Relaxed structures: Cmcm Pd3S(110) on Fddd TiSi2(111)

3 cells of Pd3S(110) on 4 of TiSi2(111), with [1-10] along [1-10]; the film is strained by +4.4% and +0.1% in the plane and −1.9% along its normal. The learned potential PET-MAD placed the film on the substrate, for up to three pairs of terminations. DFT then relaxed up to 6 Å on each side of the interface, with the rest of the substrate held and the rest of the film rigid, and the same atoms of each slab alone.

The interface (54 Pd, 18 S, 64 Si and 32 Ti atoms), relaxed in r2SCAN+rVV10:
168
Lattice="4.7565 0 0 0.0416 18.9162 0 0 0 40.32" pbc="T T F"
Si 3.594 3.969 6.816
Si 0.037 8.698 6.816
Si 1.237 13.427 6.816
Si 2.436 18.156 6.816
Si 0.135 2.034 7.395
Si 1.334 6.763 7.395
Si 2.534 11.492 7.395
Si 3.733 16.221 7.395
Ti 1.262 4.309 7.739
Ti 2.461 9.039 7.739
Ti 3.661 13.768 7.739
Ti 0.104 18.497 7.739
Ti 2.436 1.538 8.539
Ti 3.636 6.267 8.539
Ti 0.079 10.996 8.539
Ti 1.278 15.725 8.539
Si 3.681 3.755 9.151
Si 0.124 8.484 9.151
Si 1.324 13.213 9.151
Si 2.523 17.942 9.151
Si 0.089 0.939 9.881
Si 1.288 5.668 9.881
Si 2.488 10.397 9.881
Si 3.687 15.126 9.881
Si 1.218 3.168 10.153
Si 2.418 7.897 10.153
Si 3.617 12.626 10.153
Si 0.06 17.355 10.153
Si 2.374 0.414 11.127
Si 3.574 5.144 11.127
Si 4.773 9.873 11.127
Si 1.216 14.602 11.127
Ti 3.631 2.582 11.437
Ti 0.074 7.311 11.437
Ti 1.274 12.04 11.437
Ti 2.473 16.77 11.437
Ti 1.241 4.511 12.344
Ti 2.441 9.24 12.344
Ti 3.64 13.969 12.344
Ti 0.083 18.698 12.344
Si 1.262 1.989 12.668
Si 2.461 6.718 12.668
Si 3.661 11.447 12.668
Si 0.104 16.176 12.668
Si 3.64 3.903 13.597
Si 0.083 8.632 13.597
Si 1.283 13.361 13.597
Si 2.482 18.09 13.597
Si 3.578 1.402 13.878
Si 0.021 6.131 13.878
Si 1.22 10.86 13.878
Si 2.42 15.589 13.878
Si 1.2 3.315 14.807
Si 2.399 8.044 14.807
Si 3.599 12.773 14.807
Si 0.042 17.502 14.807
Ti 1.22 0.793 15.131
Ti 2.42 5.522 15.131
Ti 3.619 10.251 15.131
Ti 0.062 14.98 15.131
Ti 0.039 7.432 16.037
Ti 1.238 12.168 16.042
Ti 3.557 2.706 16.069
Ti 2.435 16.913 16.077
Si 1.265 9.639 16.343
Si 3.622 0.192 16.405
Si 0.047 4.892 16.351
Si 2.471 14.367 16.359
Si 1.174 2.117 17.332
Si 2.462 6.85 17.307
Si 3.648 11.592 17.283
Si 0.114 16.298 17.332
Si 3.571 9.065 17.498
Si 4.779 13.812 17.539
Si 2.345 4.352 17.598
Si 1.216 18.552 17.64
Si 0.096 6.221 18.404
Si 1.221 10.962 18.441
Si 2.428 15.715 18.411
Si 3.507 1.523 18.566
Ti 4.723 3.759 18.88
Ti 1.25 8.473 18.915
Ti 2.437 13.186 18.884
Ti 3.643 17.92 18.897
Ti 3.6 10.294 19.626
Ti 0.114 15.027 19.74
Ti 2.416 5.681 19.774
Ti 0.989 0.89 19.899
Si 3.675 7.84 19.862
Si 4.751 12.543 19.893
Si 2.306 3.13 19.97
Si 1.354 17.231 20.239
Si 2.508 15.089 20.76
Si 0.158 5.999 20.863
Si 1.267 10.52 20.943
Si 3.202 0.157 21.161
Pd 3.982 16.877 21.549
Pd 3.686 4.218 21.621
Pd 2.279 8.454 21.652
Pd 1.462 13.181 21.705
Pd 3.671 11.416 21.793
S 4.611 1.896 22.029
Pd 2.121 2.034 22.206
Pd 1.575 17.967 22.548
S 4.736 8.012 22.723
S 4.614 14.658 22.709
Pd 1.302 5.218 22.753
Pd 1.253 10.903 23.231
Pd 3.908 0.154 23.585
Pd 3.631 6.359 23.838
Pd 3.473 13.04 23.912
Pd 4.036 3.104 24.011
Pd 3.659 9.602 23.965
Pd 3.387 16.1 24.093
Pd 1.404 7.973 24.506
Pd 1.223 14.508 24.555
Pd 1.469 1.196 24.702
S 2.792 4.694 25.144
S 2.7 11.317 25.185
S 2.576 17.883 25.174
Pd 0.507 4.922 25.696
Pd 0.358 17.587 25.715
Pd 0.354 11.388 25.75
Pd 3.888 1.631 26.215
Pd 3.873 7.978 26.16
Pd 3.843 14.455 26.246
S 1.588 8.089 26.828
S 1.584 14.424 26.829
S 1.603 1.822 26.896
Pd 2.86 4.955 27.44
Pd 2.874 11.26 27.44
Pd 2.888 17.566 27.44
Pd 0.494 0.227 28.098
Pd 0.5 3.381 28.102
Pd 0.508 6.533 28.098
Pd 0.514 9.686 28.102
Pd 0.522 12.838 28.098
Pd 0.528 15.991 28.102
Pd 2.93 1.803 28.794
Pd 2.944 8.108 28.794
Pd 2.958 14.414 28.794
S 4.19 4.96 29.413
S 4.204 11.266 29.413
S 4.218 17.571 29.413
Pd 1.908 4.953 30.004
Pd 1.922 11.258 30.004
Pd 1.935 17.564 30.004
Pd 0.652 1.809 30.355
Pd 0.666 8.115 30.355
Pd 0.68 14.42 30.355
S 3.136 1.803 31.1
S 3.15 8.109 31.1
S 3.163 14.414 31.1
Pd 4.423 4.951 31.733
Pd 4.437 11.257 31.733
Pd 4.451 17.562 31.733
Pd 2.104 0.189 32.308
Pd 2.109 3.414 32.315
Pd 2.118 6.494 32.308
Pd 2.123 9.719 32.315
Pd 2.131 12.799 32.308
Pd 2.136 16.024 32.315
Pd 4.53 1.786 32.911
Pd 4.544 8.092 32.911
Pd 4.558 14.397 32.911
S 0.969 4.963 33.599
S 0.983 11.268 33.599
S 0.997 17.573 33.599

The strained slab of Cmcm Pd3S(110) alone (54 Pd and 18 S atoms), relaxed in r2SCAN+rVV10:
72
Lattice="4.7565 0 0 0.0416 18.9162 0 0 0 25.6" pbc="T T F"
Pd 4.017 5.478 6.982
Pd 4.031 11.787 6.986
Pd 4.04 18.1 6.978
S 4.348 1.516 7.223
S 4.349 7.815 7.221
S 4.361 14.127 7.224
Pd 1.92 1.417 7.253
Pd 1.918 7.683 7.264
Pd 1.931 13.989 7.26
Pd 1.553 5.038 8.385
Pd 1.567 11.354 8.389
Pd 1.578 17.698 8.393
Pd 3.823 9.58 8.748
Pd 3.826 15.892 8.749
Pd 3.812 3.276 8.753
Pd 3.858 0.421 9.249
Pd 3.866 6.723 9.248
Pd 3.877 13.033 9.25
Pd 1.427 2.026 9.775
Pd 1.438 8.348 9.775
Pd 1.446 14.644 9.773
S 2.953 4.885 10.227
S 2.97 11.189 10.226
S 2.98 17.498 10.226
Pd 0.49 4.798 10.892
Pd 0.503 11.104 10.893
Pd 0.516 17.404 10.891
Pd 3.883 1.978 11.347
Pd 3.896 8.281 11.347
Pd 3.908 14.59 11.347
S 1.648 1.769 11.983
S 1.661 8.074 11.982
S 1.675 14.38 11.98
Pd 2.925 4.917 12.557
Pd 2.938 11.222 12.557
Pd 2.952 17.527 12.557
Pd 0.559 0.189 13.215
Pd 0.564 3.342 13.219
Pd 0.573 6.494 13.215
Pd 0.578 9.648 13.219
Pd 0.586 12.8 13.215
Pd 0.592 15.953 13.219
Pd 2.995 1.765 13.911
Pd 3.008 8.07 13.911
Pd 3.022 14.375 13.911
S 4.255 4.922 14.53
S 4.269 11.227 14.53
S 4.282 17.533 14.53
Pd 1.972 4.915 15.121
Pd 1.986 11.22 15.121
Pd 2 17.526 15.121
Pd 0.716 1.771 15.472
Pd 0.73 8.076 15.472
Pd 0.744 14.382 15.472
S 3.2 1.765 16.217
S 3.214 8.07 16.217
S 3.228 14.376 16.217
Pd 4.488 4.913 16.851
Pd 4.502 11.219 16.851
Pd 4.516 17.524 16.851
Pd 2.168 0.15 17.425
Pd 2.173 3.375 17.432
Pd 2.182 6.456 17.425
Pd 2.187 9.681 17.432
Pd 2.196 12.761 17.425
Pd 2.201 15.986 17.432
Pd 4.595 1.748 18.028
Pd 4.609 8.053 18.028
Pd 4.622 14.359 18.028
S 1.034 4.924 18.715
S 1.047 11.23 18.715
S 1.061 17.535 18.715

The interface (54 Pd, 18 S, 64 Si and 32 Ti atoms), relaxed in r2SCAN+rVV10:
168
Lattice="4.7565 0 0 0.0416 18.9162 0 0 0 40.32" pbc="T T F"
Si 3.594 3.969 6.838
Si 0.037 8.698 6.838
Si 1.237 13.427 6.838
Si 2.436 18.156 6.838
Si 0.135 2.034 7.416
Si 1.334 6.763 7.416
Si 2.534 11.492 7.416
Si 3.733 16.221 7.416
Ti 1.262 4.309 7.761
Ti 2.461 9.039 7.761
Ti 3.661 13.768 7.761
Ti 0.104 18.497 7.761
Ti 2.436 1.538 8.561
Ti 3.636 6.267 8.561
Ti 0.079 10.996 8.561
Ti 1.278 15.725 8.561
Si 3.681 3.755 9.172
Si 0.124 8.484 9.172
Si 1.324 13.213 9.172
Si 2.523 17.942 9.172
Si 0.089 0.939 9.903
Si 1.288 5.668 9.903
Si 2.488 10.397 9.903
Si 3.687 15.126 9.903
Si 1.218 3.168 10.175
Si 2.418 7.897 10.175
Si 3.617 12.626 10.175
Si 0.06 17.355 10.175
Si 2.374 0.414 11.149
Si 3.574 5.144 11.149
Si 4.773 9.873 11.149
Si 1.216 14.602 11.149
Ti 3.631 2.582 11.459
Ti 0.074 7.311 11.459
Ti 1.274 12.04 11.459
Ti 2.473 16.77 11.459
Ti 1.241 4.511 12.365
Ti 2.441 9.24 12.365
Ti 3.64 13.969 12.365
Ti 0.083 18.698 12.365
Si 1.262 1.989 12.69
Si 2.461 6.718 12.69
Si 3.661 11.447 12.69
Si 0.104 16.176 12.69
Si 3.64 3.903 13.618
Si 0.083 8.632 13.618
Si 1.283 13.361 13.618
Si 2.482 18.09 13.618
Si 3.578 1.402 13.899
Si 0.021 6.131 13.899
Si 1.22 10.86 13.899
Si 2.42 15.589 13.899
Si 1.2 3.315 14.828
Si 2.399 8.044 14.828
Si 3.599 12.773 14.828
Si 0.042 17.502 14.828
Ti 1.22 0.793 15.152
Ti 2.42 5.522 15.152
Ti 3.619 10.251 15.152
Ti 0.062 14.98 15.152
Ti 3.589 2.717 16.078
Ti 0.031 7.439 16.076
Ti 1.219 12.164 16.109
Ti 2.412 16.896 16.079
Si 3.603 0.184 16.384
Si 0.068 4.906 16.356
Si 1.264 9.634 16.38
Si 2.436 14.377 16.395
Si 1.26 2.12 17.338
Si 2.444 6.831 17.33
Si 4.787 16.317 17.315
Si 3.661 11.551 17.367
Si 1.177 18.587 17.54
Si 2.37 4.346 17.619
Si 3.56 9.071 17.571
Si 4.742 13.812 17.622
Si 3.568 1.536 18.543
Si 0.078 6.199 18.459
Si 1.2 10.912 18.521
Si 2.414 15.641 18.542
Ti 0.022 3.748 18.815
Ti 3.553 17.94 18.85
Ti 1.234 8.428 18.908
Ti 2.369 13.159 18.887
Si 1.14 17.32 19.648
Ti 1.211 0.912 19.799
Ti 2.249 5.6 19.845
Si 3.675 7.747 19.782
Ti 3.596 10.331 19.797
Ti 4.692 15.161 19.835
Si 4.654 12.718 20.022
Si 2.804 3.023 20.261
Si 4.48 5.34 21.005
Pd 1.297 11.14 21.025
Si 3.631 0.653 21.093
Pd 0.752 3.195 21.342
Si 2.285 13.72 21.314
Si 2.128 7.926 21.452
Pd 2.31 17.73 21.573
Pd 4.684 8.579 21.798
S 4.227 16.308 21.882
S 3.614 10.8 22.177
Pd 0.086 13.818 22.298
Pd 0.632 0.741 22.635
Pd 3.121 2.436 22.622
Pd 1.193 6.146 22.622
Pd 2.524 15.352 23.134
S 3.559 4.885 23.157
Pd 2.481 12.442 23.342
Pd 2.434 9.229 23.414
Pd 0.353 17.001 23.915
Pd 2.973 18.7 23.871
Pd 0.696 3.678 24.035
Pd 0.26 10.873 23.996
S 1.726 1.618 24.686
S 1.617 7.518 24.705
S 1.502 14.015 24.732
Pd 4.065 7.695 25.146
Pd 4.009 14.014 25.185
Pd 4.156 1.613 25.314
Pd 2.913 4.678 25.584
Pd 2.79 10.881 25.642
Pd 2.742 16.78 25.618
S 0.549 4.623 26.331
S 0.517 10.911 26.31
S 0.515 17.227 26.26
Pd 1.804 1.464 26.937
Pd 1.818 7.77 26.937
Pd 1.832 14.075 26.937
Pd 4.209 3.042 27.595
Pd 4.214 6.195 27.599
Pd 4.222 9.347 27.595
Pd 4.228 12.501 27.599
Pd 4.236 15.653 27.595
Pd 4.242 18.806 27.599
Pd 1.857 4.619 28.26
Pd 1.871 10.924 28.26
Pd 1.885 17.229 28.26
S 3.145 1.47 28.885
S 3.159 7.775 28.885
S 3.173 14.081 28.885
Pd 0.893 1.468 29.521
Pd 0.907 7.773 29.521
Pd 0.921 14.079 29.521
Pd 4.305 4.62 29.86
Pd 4.319 10.925 29.86
Pd 4.333 17.23 29.86
S 1.992 4.621 30.566
S 2.006 10.926 30.566
S 2.019 17.232 30.566
Pd 3.378 1.471 31.118
Pd 3.392 7.776 31.118
Pd 3.406 14.082 31.118
Pd 0.926 3.082 31.832
Pd 0.929 6.157 31.834
Pd 0.94 9.387 31.832
Pd 0.943 12.462 31.834
Pd 0.954 15.693 31.832
Pd 0.957 18.768 31.834
Pd 3.322 4.622 32.412
Pd 3.336 10.928 32.412
Pd 3.35 17.233 32.412
S 4.676 1.47 33.232
S 4.69 7.776 33.232
S 4.703 14.081 33.232
Pd 2.358 1.457 33.567
Pd 2.372 7.762 33.567
Pd 2.386 14.068 33.567

The strained slab of Cmcm Pd3S(110) alone (54 Pd and 18 S atoms), relaxed in r2SCAN+rVV10:
72
Lattice="4.7565 0 0 0.0416 18.9162 0 0 0 25.6" pbc="T T F"
Pd 1.41 4.667 6.819
Pd 1.424 10.973 6.819
Pd 1.438 17.278 6.819
S 3.848 4.657 7.134
S 3.862 10.962 7.134
S 3.876 17.267 7.134
Pd 0.464 1.495 8.019
Pd 0.478 7.8 8.019
Pd 0.492 14.105 8.019
Pd 2.893 3.085 8.567
Pd 2.901 6.23 8.57
Pd 2.907 9.39 8.567
Pd 2.915 12.535 8.57
Pd 2.921 15.696 8.567
Pd 2.929 18.841 8.57
Pd 0.464 4.659 9.286
Pd 0.478 10.964 9.286
Pd 0.491 17.269 9.286
S 1.84 1.508 9.82
S 1.854 7.813 9.82
S 1.868 14.119 9.82
Pd 4.216 1.504 10.552
Pd 4.23 7.809 10.552
Pd 4.244 14.114 10.552
Pd 2.889 4.659 10.88
Pd 2.903 10.964 10.88
Pd 2.917 17.269 10.88
S 0.607 4.657 11.524
S 0.621 10.963 11.524
S 0.635 17.268 11.524
Pd 1.893 1.503 12.142
Pd 1.906 7.808 12.142
Pd 1.92 14.114 12.142
Pd 4.297 3.081 12.799
Pd 4.303 6.234 12.804
Pd 4.311 9.386 12.799
Pd 4.317 12.54 12.804
Pd 4.325 15.692 12.799
Pd 4.33 18.845 12.804
Pd 1.946 4.657 13.465
Pd 1.96 10.963 13.465
Pd 1.974 17.268 13.465
S 3.234 1.509 14.09
S 3.247 7.814 14.09
S 3.261 14.119 14.09
Pd 0.981 1.506 14.726
Pd 0.995 7.812 14.726
Pd 1.009 14.117 14.726
Pd 4.394 4.658 15.064
Pd 4.408 10.964 15.064
Pd 4.421 17.269 15.064
S 2.08 4.66 15.771
S 2.094 10.965 15.771
S 2.108 17.27 15.771
Pd 3.467 1.51 16.322
Pd 3.48 7.815 16.322
Pd 3.494 14.121 16.322
Pd 1.015 3.121 17.037
Pd 1.018 6.196 17.039
Pd 1.029 9.426 17.037
Pd 1.032 12.501 17.039
Pd 1.043 15.732 17.037
Pd 1.046 18.806 17.039
Pd 3.411 4.661 17.617
Pd 3.425 10.967 17.617
Pd 3.438 17.272 17.617
S 0.008 1.509 18.437
S 0.022 7.814 18.437
S 0.035 14.12 18.437
Pd 2.446 1.496 18.771
Pd 2.46 7.801 18.771
Pd 2.474 14.107 18.771

The interface (54 Pd, 18 S, 64 Si and 32 Ti atoms), relaxed in r2SCAN+rVV10:
168
Lattice="4.7565 0 0 0.0416 18.9162 0 0 0 40.32" pbc="T T F"
Si 3.594 3.969 6.884
Si 0.037 8.698 6.884
Si 1.237 13.427 6.884
Si 2.436 18.156 6.884
Si 0.135 2.034 7.462
Si 1.334 6.763 7.462
Si 2.534 11.492 7.462
Si 3.733 16.221 7.462
Ti 1.262 4.309 7.807
Ti 2.461 9.039 7.807
Ti 3.661 13.768 7.807
Ti 0.104 18.497 7.807
Ti 2.436 1.538 8.607
Ti 3.636 6.267 8.607
Ti 0.079 10.996 8.607
Ti 1.278 15.725 8.607
Si 3.681 3.755 9.218
Si 0.124 8.484 9.218
Si 1.324 13.213 9.218
Si 2.523 17.942 9.218
Si 0.089 0.939 9.949
Si 1.288 5.668 9.949
Si 2.488 10.397 9.949
Si 3.687 15.126 9.949
Si 1.218 3.168 10.221
Si 2.418 7.897 10.221
Si 3.617 12.626 10.221
Si 0.06 17.355 10.221
Si 2.374 0.414 11.195
Si 3.574 5.144 11.195
Si 4.773 9.873 11.195
Si 1.216 14.602 11.195
Ti 3.631 2.582 11.505
Ti 0.074 7.311 11.505
Ti 1.274 12.04 11.505
Ti 2.473 16.77 11.505
Ti 1.241 4.511 12.411
Ti 2.441 9.24 12.411
Ti 3.64 13.969 12.411
Ti 0.083 18.698 12.411
Si 1.262 1.989 12.736
Si 2.461 6.718 12.736
Si 3.661 11.447 12.736
Si 0.104 16.176 12.736
Si 3.64 3.903 13.665
Si 0.083 8.632 13.665
Si 1.283 13.361 13.665
Si 2.482 18.09 13.665
Si 3.578 1.402 13.945
Si 0.021 6.131 13.945
Si 1.22 10.86 13.945
Si 2.42 15.589 13.945
Si 1.2 3.315 14.874
Si 2.399 8.044 14.874
Si 3.599 12.773 14.874
Si 0.042 17.502 14.874
Ti 1.22 0.793 15.199
Ti 2.42 5.522 15.199
Ti 3.619 10.251 15.199
Ti 0.062 14.98 15.199
Ti 3.589 2.724 16.127
Ti 0.018 7.454 16.124
Ti 1.225 12.154 16.126
Ti 2.424 16.894 16.115
Si 3.615 0.167 16.382
Si 0.054 4.927 16.43
Si 2.467 14.357 16.422
Si 1.258 9.646 16.462
Si 1.272 2.128 17.369
Si 2.419 6.864 17.382
Si 3.627 11.587 17.417
Si 0.062 16.327 17.361
Si 2.353 4.36 17.648
Si 0.032 13.798 17.629
Si 1.193 18.554 17.597
Si 3.563 9.094 17.666
Si 3.581 1.496 18.368
Si 0.025 6.239 18.543
Si 2.396 15.692 18.51
Si 1.166 10.979 18.591
Ti 0.02 3.693 18.935
Ti 3.596 17.931 18.942
Ti 1.224 8.489 19.002
Ti 2.456 13.221 19.055
Ti 4.76 15.081 19.744
Ti 1.27 0.876 19.829
Ti 2.281 5.652 19.837
Ti 3.53 10.467 19.843
Si 3.61 7.843 19.948
Si 1.155 17.302 19.974
Si 0.128 12.621 20.107
Si 2.279 3.183 20.283
Si 3.711 1.196 20.706
Si 2.57 15.427 20.984
Si 4.452 5.07 21.071
S 2.266 12.235 21.387
Si 2.267 9.308 21.727
Pd 0.305 2.861 21.806
S 1.281 6.536 21.799
Pd 0.061 8.663 21.811
S 1.497 18.568 22.017
Pd 0.553 15.962 22.093
Pd 2.585 4.375 22.443
Pd 3.34 13.929 22.692
Pd 2.636 1.486 22.797
Pd 3.582 10.932 22.839
Pd 2.974 17.119 23.019
Pd 2.84 7.494 23.262
Pd 0.924 12.519 23.358
Pd 0.128 5.41 23.52
Pd 0.062 0.102 23.713
Pd 1.486 9.733 24.154
S 3.399 3.135 24.311
S 4.005 15.479 24.279
S 4.008 9.178 24.361
Pd 1.025 2.879 24.693
Pd 1.525 15.239 24.674
Pd 2.474 5.667 25.193
Pd 2.898 12.393 25.187
Pd 2.458 18.714 25.19
S 0.404 12.312 25.641
S 0.042 5.987 25.87
S 4.761 18.593 25.944
Pd 3.477 2.744 26.52
Pd 3.483 9.178 26.52
Pd 3.593 15.358 26.503
Pd 1.09 1.235 27.151
Pd 1.098 4.387 27.155
Pd 1.104 7.54 27.151
Pd 1.112 10.693 27.155
Pd 1.118 13.846 27.151
Pd 1.126 16.998 27.155
Pd 3.455 5.964 27.816
Pd 3.469 12.269 27.816
Pd 3.483 18.575 27.816
S 2.153 2.808 28.447
S 2.167 9.113 28.447
S 2.181 15.419 28.447
Pd 4.394 3.041 29.051
Pd 4.408 9.346 29.051
Pd 4.421 15.652 29.051
Pd 1.042 5.822 29.491
Pd 1.056 12.127 29.491
Pd 1.07 18.433 29.491
S 3.463 5.922 30.153
S 3.477 12.228 30.153
S 3.491 18.533 30.153
Pd 1.943 3.104 30.65
Pd 1.957 9.41 30.65
Pd 1.971 15.715 30.65
Pd 4.397 1.446 31.141
Pd 4.411 7.751 31.141
Pd 4.425 14.057 31.141
Pd 4.334 4.373 31.647
Pd 4.348 10.678 31.647
Pd 4.362 16.983 31.647
Pd 2.086 6.218 31.987
Pd 2.1 12.524 31.987
Pd 2.114 18.829 31.987
Pd 2.464 2.494 33.161
S 0.132 2.606 33.153
Pd 2.478 8.799 33.161
S 0.146 8.911 33.153
Pd 2.492 15.105 33.161
S 0.16 15.216 33.153
Pd 4.582 0.295 33.497
Pd 4.596 6.6 33.497
Pd 4.61 12.905 33.497

The strained slab of Cmcm Pd3S(110) alone (54 Pd and 18 S atoms), relaxed in r2SCAN+rVV10:
72
Lattice="4.7565 0 0 0.0416 18.9162 0 0 0 25.6" pbc="T T F"
S 1.47 5.979 6.906
S 1.483 12.283 6.908
S 1.498 18.587 6.906
Pd 0.29 2.829 7.634
Pd 0.306 9.124 7.633
Pd 0.32 15.45 7.633
Pd 2.602 1.215 8.154
Pd 2.606 4.439 8.168
Pd 2.618 7.521 8.156
Pd 2.621 10.743 8.169
Pd 2.63 13.827 8.154
Pd 2.636 17.05 8.17
Pd 0.133 5.991 8.74
Pd 0.145 12.296 8.742
Pd 0.161 18.601 8.74
S 3.626 2.82 9.404
S 3.644 9.126 9.404
S 3.657 15.431 9.404
Pd 1.23 2.812 10.152
Pd 1.244 9.118 10.152
Pd 1.258 15.422 10.152
Pd 2.454 5.988 10.448
Pd 2.467 12.294 10.447
Pd 2.481 18.6 10.448
S 0.036 5.987 11.091
S 0.049 12.293 11.091
S 0.063 18.598 11.091
Pd 3.534 2.82 11.699
Pd 3.548 9.125 11.699
Pd 3.562 15.431 11.699
Pd 1.081 1.251 12.376
Pd 1.089 4.403 12.381
Pd 1.095 7.556 12.376
Pd 1.103 10.709 12.381
Pd 1.109 13.862 12.376
Pd 1.117 17.014 12.381
Pd 3.446 5.98 13.042
Pd 3.46 12.285 13.042
Pd 3.474 18.59 13.042
S 2.144 2.824 13.673
S 2.158 9.129 13.673
S 2.172 15.435 13.673
Pd 4.385 3.057 14.277
Pd 4.398 9.362 14.277
Pd 4.412 15.668 14.277
Pd 1.033 5.838 14.716
Pd 1.047 12.143 14.716
Pd 1.06 18.448 14.716
S 3.454 5.938 15.379
S 3.467 12.244 15.379
S 3.481 18.549 15.379
Pd 1.934 3.12 15.876
Pd 1.948 9.426 15.876
Pd 1.962 15.731 15.876
Pd 4.388 1.462 16.367
Pd 4.402 7.767 16.367
Pd 4.416 14.073 16.367
Pd 4.325 4.389 16.873
Pd 4.339 10.694 16.873
Pd 4.353 16.999 16.873
Pd 2.077 6.234 17.213
Pd 2.091 12.54 17.213
Pd 2.104 18.845 17.213
Pd 2.455 2.51 18.386
S 0.123 2.622 18.378
Pd 2.469 8.815 18.386
S 0.137 8.927 18.378
Pd 2.483 15.121 18.386
S 0.151 15.232 18.378
Pd 4.573 0.311 18.723
Pd 4.587 6.616 18.723
Pd 4.601 12.921 18.723
